Relaxed structures from a DFT study of Mo (Im-3m); in compression along [100]

They can include metastable forms, forms that only their symmetry keeps from distorting, and reference structures, such as a clean host or a free molecule. Many lattices were held, and may come from another functional.

The crystal (Mo), relaxed in r2SCAN with its compressive strain held at 0.8% and its other strains free:
{"group": "I4/mmm", "cell": {"a": 3.158, "c": 3.126}, "sites": [["Mo", "2a", 0, 0, 0]]}

The crystal (Mo), relaxed in r2SCAN with its compressive strain held at 2% and its other strains free:
{"group": "I4/mmm", "cell": {"a": 3.167, "c": 3.088}, "sites": [["Mo", "2a", 0, 0, 0]]}

The crystal (Mo), relaxed in r2SCAN with its compressive strain held at 4% and its other strains free:
{"group": "I4/mmm", "cell": {"a": 3.184, "c": 3.025}, "sites": [["Mo", "2a", 0, 0, 0]]}

The crystal (Mo), relaxed in r2SCAN with its compressive strain held at 6% and its other strains free:
{"group": "I4/mmm", "cell": {"a": 3.203, "c": 2.962}, "sites": [["Mo", "2a", 0, 0, 0]]}

The crystal (Mo), relaxed in r2SCAN with its compressive strain held at 8% and its other strains free:
{"group": "I4/mmm", "cell": {"a": 3.225, "c": 2.899}, "sites": [["Mo", "2a", 0, 0, 0]]}

The crystal (Mo), relaxed in r2SCAN with its compressive strain held at 12% and its other strains free:
{"group": "I4/mmm", "cell": {"a": 3.302, "c": 2.773}, "sites": [["Mo", "2a", 0, 0, 0]]}

The crystal (Mo), relaxed in r2SCAN with its compressive strain held at 10% and its other strains free:
{"group": "I4/mmm", "cell": {"a": 3.258, "c": 2.836}, "sites": [["Mo", "2a", 0, 0, 0]]}

The crystal (Mo), relaxed in r2SCAN with its compressive strain held at 10.48% and its other strains free:
{"group": "I4/mmm", "cell": {"a": 3.267, "c": 2.821}, "sites": [["Mo", "2a", 0, 0, 0]]}

The crystal (Mo), relaxed in PBEsol with its compressive strain held at 0.8% and its other strains free:
{"group": "I4/mmm", "cell": {"a": 3.137, "c": 3.105}, "sites": [["Mo", "2a", 0, 0, 0]]}

The crystal (Mo), relaxed in PBEsol with its compressive strain held at 2% and its other strains free:
{"group": "I4/mmm", "cell": {"a": 3.147, "c": 3.068}, "sites": [["Mo", "2a", 0, 0, 0]]}

The crystal (Mo), relaxed in PBEsol with its compressive strain held at 4% and its other strains free:
{"group": "I4/mmm", "cell": {"a": 3.165, "c": 3.005}, "sites": [["Mo", "2a", 0, 0, 0]]}

The crystal (Mo), relaxed in PBEsol with its compressive strain held at 6% and its other strains free:
{"group": "I4/mmm", "cell": {"a": 3.185, "c": 2.943}, "sites": [["Mo", "2a", 0, 0, 0]]}

The crystal (Mo), relaxed in PBEsol with its compressive strain held at 8% and its other strains free:
{"group": "I4/mmm", "cell": {"a": 3.209, "c": 2.88}, "sites": [["Mo", "2a", 0, 0, 0]]}

The crystal (Mo), relaxed in PBEsol with its compressive strain held at 10% and its other strains free:
{"group": "I4/mmm", "cell": {"a": 3.241, "c": 2.817}, "sites": [["Mo", "2a", 0, 0, 0]]}

The crystal (Mo), relaxed in PBEsol with its compressive strain held at 12% and its other strains free:
{"group": "I4/mmm", "cell": {"a": 3.284, "c": 2.755}, "sites": [["Mo", "2a", 0, 0, 0]]}

The crystal (Mo), relaxed in PBEsol with its compressive strain held at 14% and its other strains free:
{"group": "I4/mmm", "cell": {"a": 3.34, "c": 2.692}, "sites": [["Mo", "2a", 0, 0, 0]]}

The crystal (Mo), relaxed in PBEsol with its compressive strain held at 10.96% and its other strains free:
{"group": "I4/mmm", "cell": {"a": 3.26, "c": 2.787}, "sites": [["Mo", "2a", 0, 0, 0]]}

The crystal (Mo), relaxed in RPBE with its compressive strain held at 0.8% and its other strains free:
{"group": "I4/mmm", "cell": {"a": 3.182, "c": 3.15}, "sites": [["Mo", "2a", 0, 0, 0]]}

The crystal (Mo), relaxed in RPBE with its compressive strain held at 2% and its other strains free:
{"group": "I4/mmm", "cell": {"a": 3.192, "c": 3.112}, "sites": [["Mo", "2a", 0, 0, 0]]}

The crystal (Mo), relaxed in RPBE with its compressive strain held at 4% and its other strains free:
{"group": "I4/mmm", "cell": {"a": 3.21, "c": 3.049}, "sites": [["Mo", "2a", 0, 0, 0]]}

The crystal (Mo), relaxed in RPBE with its compressive strain held at 6% and its other strains free:
{"group": "I4/mmm", "cell": {"a": 3.229, "c": 2.985}, "sites": [["Mo", "2a", 0, 0, 0]]}

The crystal (Mo), relaxed in RPBE with its compressive strain held at 8% and its other strains free:
{"group": "I4/mmm", "cell": {"a": 3.254, "c": 2.922}, "sites": [["Mo", "2a", 0, 0, 0]]}

The crystal (Mo), relaxed in RPBE with its compressive strain held at 10% and its other strains free:
{"group": "I4/mmm", "cell": {"a": 3.287, "c": 2.858}, "sites": [["Mo", "2a", 0, 0, 0]]}

The crystal (Mo), relaxed in RPBE with its compressive strain held at 12% and its other strains free:
{"group": "I4/mmm", "cell": {"a": 3.332, "c": 2.794}, "sites": [["Mo", "2a", 0, 0, 0]]}

The crystal (Mo), relaxed in RPBE with its compressive strain held at 14% and its other strains free:
{"group": "I4/mmm", "cell": {"a": 3.392, "c": 2.731}, "sites": [["Mo", "2a", 0, 0, 0]]}

The crystal (Mo), relaxed in RPBE with its compressive strain held at 10.68% and its other strains free:
{"group": "I4/mmm", "cell": {"a": 3.301, "c": 2.836}, "sites": [["Mo", "2a", 0, 0, 0]]}
